Relaxed structures: Fm-3m LiH(100) on Fd-3m Ge(111)

5 cells of LiH(100) on 3 of Ge(111), with [001] along [10-1]; the film is strained by +4.2% and +0.2% in the plane and −0.8% along its normal. The learned potential PET-MAD placed the film on the substrate, for up to three pairs of terminations. DFT then relaxed up to 6 Å on each side of the interface, with the rest of the substrate held and the rest of the film rigid, and the same atoms of each slab alone.

The interface (42 Ge, 48 H and 45 Li atoms), relaxed in r2SCAN+rVV10:
135
Lattice="4.0008 0 0 -2.0004 10.3944 0 0 0 53.76" pbc="T T F"
H 2.011 1.156 6.675
H 0.01 4.621 6.675
H 2.011 8.085 6.675
Ge 2.009 1.157 8.216
Ge 0.009 4.622 8.216
Ge 2.009 8.086 8.216
Ge 0.008 2.312 8.995
Ge 2.008 5.776 8.995
Ge 0.008 9.241 8.995
Ge 0.007 2.311 11.441
Ge 2.008 5.775 11.441
Ge 0.007 9.24 11.441
Ge 0.007 0 12.263
Ge 2.007 3.465 12.263
Ge 0.007 6.93 12.263
Ge 0 0 14.712
Ge 2 3.465 14.712
Ge 0 6.93 14.712
Ge 2 1.155 15.528
Ge 0 4.62 15.528
Ge 2 8.085 15.528
Ge 2 1.155 17.978
Ge 0 4.62 17.978
Ge 2 8.085 17.978
Ge 0 2.31 18.795
Ge 2 5.775 18.795
Ge 0 9.239 18.795
Ge 0 2.31 21.245
Ge 2 5.775 21.245
Ge 0 9.239 21.245
Ge 0 0 22.062
Ge 2 3.465 22.062
Ge 0 6.93 22.062
Ge 0.008 0.004 24.522
Ge 2.008 3.47 24.511
Ge 0.006 6.923 24.526
Ge 2.008 1.167 25.334
Ge 0.006 4.616 25.325
Ge 2.006 8.087 25.307
Ge 2.017 1.032 27.8
Ge 0.011 4.711 27.782
Ge 2.012 8.037 27.775
Ge 0.018 2.325 28.449
Ge 2.011 5.783 28.721
Ge 0.01 9.14 28.659
H 0.029 2.295 30.095
Li 0.067 4.66 30.934
Li -1.932 10.289 31.045
Li 2.069 2.268 31.165
H 2.066 0.402 31.312
H 2.06 4.12 31.317
Li 2.059 6.52 31.299
Li 0.06 8.395 31.291
H 0.054 6.458 31.407
H 2.057 8.474 31.405
Li 2.067 0.247 33.211
H 0.066 0.277 33.249
Li 2.065 4.282 33.202
H 2.067 2.265 33.279
H 0.064 4.258 33.281
Li 0.062 6.386 33.288
H 2.062 6.392 33.302
H 0.062 8.533 33.298
Li 2.063 8.51 33.291
Li 0.066 2.274 33.456
Li 0.066 0.173 35.269
H 2.066 0.202 35.282
H 0.066 2.26 35.312
Li 2.067 2.267 35.308
H 2.066 4.326 35.292
Li 0.066 4.356 35.27
H 0.064 6.41 35.281
Li 2.065 6.399 35.258
Li 0.065 8.516 35.255
H 2.065 8.516 35.278
H 0.066 0.185 37.268
Li 2.066 0.185 37.268
Li 0.066 2.263 37.268
H 2.066 2.263 37.268
H 0.066 4.342 37.268
Li 2.066 4.342 37.268
Li 0.066 6.421 37.268
H 2.066 6.421 37.268
H 0.066 8.5 37.268
Li 2.066 8.5 37.268
Li 0.066 0.185 39.247
H 2.066 0.185 39.247
H 0.066 2.263 39.247
Li 2.066 2.263 39.247
Li 0.066 4.342 39.247
H 2.066 4.342 39.247
H 0.066 6.421 39.247
Li 2.066 6.421 39.247
Li 0.066 8.5 39.247
H 2.066 8.5 39.247
H 0.066 0.185 41.226
Li 2.066 0.185 41.226
Li 0.066 2.263 41.226
H 2.066 2.263 41.226
H 0.066 4.342 41.226
Li 2.066 4.342 41.226
Li 0.066 6.421 41.226
H 2.066 6.421 41.226
H 0.066 8.5 41.226
Li 2.066 8.5 41.226
Li 0.066 0.185 43.205
H 2.066 0.185 43.205
H 0.066 2.263 43.205
Li 2.066 2.263 43.205
Li 0.066 4.342 43.205
H 2.066 4.342 43.205
H 0.066 6.421 43.205
Li 2.066 6.421 43.205
Li 0.066 8.5 43.205
H 2.066 8.5 43.205
H 0.068 0.185 45.168
Li 2.071 0.19 45.176
Li 0.071 2.269 45.176
H 2.068 2.264 45.168
H 0.068 4.343 45.168
Li 2.071 4.348 45.176
Li 0.071 6.426 45.176
H 2.068 6.422 45.168
H 0.068 8.501 45.168
Li 2.071 8.505 45.176
Li 0.069 0.185 47.093
Li 2.069 2.264 47.093
Li 0.069 4.343 47.093
Li 2.069 6.422 47.093
Li 0.069 8.501 47.093
H 2.07 0.184 47.158
H 0.069 2.263 47.158
H 2.07 4.342 47.158
H 0.069 6.421 47.158
H 2.07 8.5 47.158

The strained slab of Fm-3m LiH(100) alone (45 H and 45 Li atoms), relaxed in r2SCAN+rVV10:
90
Lattice="4.0008 0 0 -2.0004 10.3944 0 0 0 28.8" pbc="T T F"
Li 0.072 0.182 6.529
H 2.072 0.182 6.477
H 0.072 2.26 6.477
Li 2.072 2.261 6.529
Li 0.072 4.34 6.529
H 2.072 4.339 6.477
H 0.072 6.418 6.477
Li 2.072 6.418 6.529
Li 0.072 8.497 6.529
H 2.072 8.497 6.477
H 0.071 0.182 8.463
Li 2.071 0.181 8.457
Li 0.071 2.26 8.457
H 2.072 2.261 8.463
H 0.071 4.34 8.463
Li 2.071 4.339 8.457
Li 0.071 6.418 8.457
H 2.072 6.419 8.463
H 0.071 8.498 8.463
Li 2.071 8.497 8.457
Li 0.07 0.181 10.431
H 2.071 0.182 10.432
H 0.071 2.261 10.432
Li 2.071 2.26 10.431
Li 0.07 4.339 10.431
H 2.071 4.34 10.432
H 0.071 6.418 10.432
Li 2.071 6.418 10.431
Li 0.07 8.496 10.431
H 2.071 8.497 10.432
H 0.07 0.181 12.399
Li 2.07 0.181 12.399
Li 0.07 2.26 12.399
H 2.07 2.26 12.399
H 0.069 4.339 12.399
Li 2.07 4.339 12.399
Li 0.069 6.418 12.399
H 2.07 6.418 12.399
H 0.069 8.497 12.399
Li 2.07 8.497 12.399
Li 0.07 0.181 14.378
H 2.07 0.181 14.378
H 0.07 2.26 14.378
Li 2.07 2.26 14.378
Li 0.069 4.339 14.378
H 2.07 4.339 14.378
H 0.069 6.418 14.378
Li 2.07 6.418 14.378
Li 0.069 8.497 14.378
H 2.07 8.497 14.378
H 0.07 0.181 16.357
Li 2.07 0.181 16.357
Li 0.07 2.26 16.357
H 2.07 2.26 16.357
H 0.069 4.339 16.357
Li 2.07 4.339 16.357
Li 0.069 6.418 16.357
H 2.07 6.418 16.357
H 0.069 8.497 16.357
Li 2.07 8.497 16.357
Li 0.07 0.181 18.336
H 2.07 0.181 18.336
H 0.07 2.26 18.336
Li 2.07 2.26 18.336
Li 0.069 4.339 18.336
H 2.07 4.339 18.336
H 0.069 6.418 18.336
Li 2.07 6.418 18.336
Li 0.069 8.497 18.336
H 2.07 8.497 18.336
H 0.072 0.182 20.299
Li 2.075 0.186 20.307
Li 0.075 2.265 20.307
H 2.072 2.26 20.299
H 0.072 4.339 20.299
Li 2.075 4.344 20.307
Li 0.075 6.423 20.307
H 2.072 6.418 20.299
H 0.072 8.497 20.299
Li 2.075 8.502 20.307
Li 0.072 0.182 22.225
Li 2.073 2.261 22.225
Li 0.073 4.34 22.225
Li 2.073 6.418 22.225
Li 0.072 8.497 22.225
H 2.073 0.181 22.29
H 0.073 2.26 22.29
H 2.073 4.339 22.29
H 0.073 6.418 22.29
H 2.073 8.496 22.29
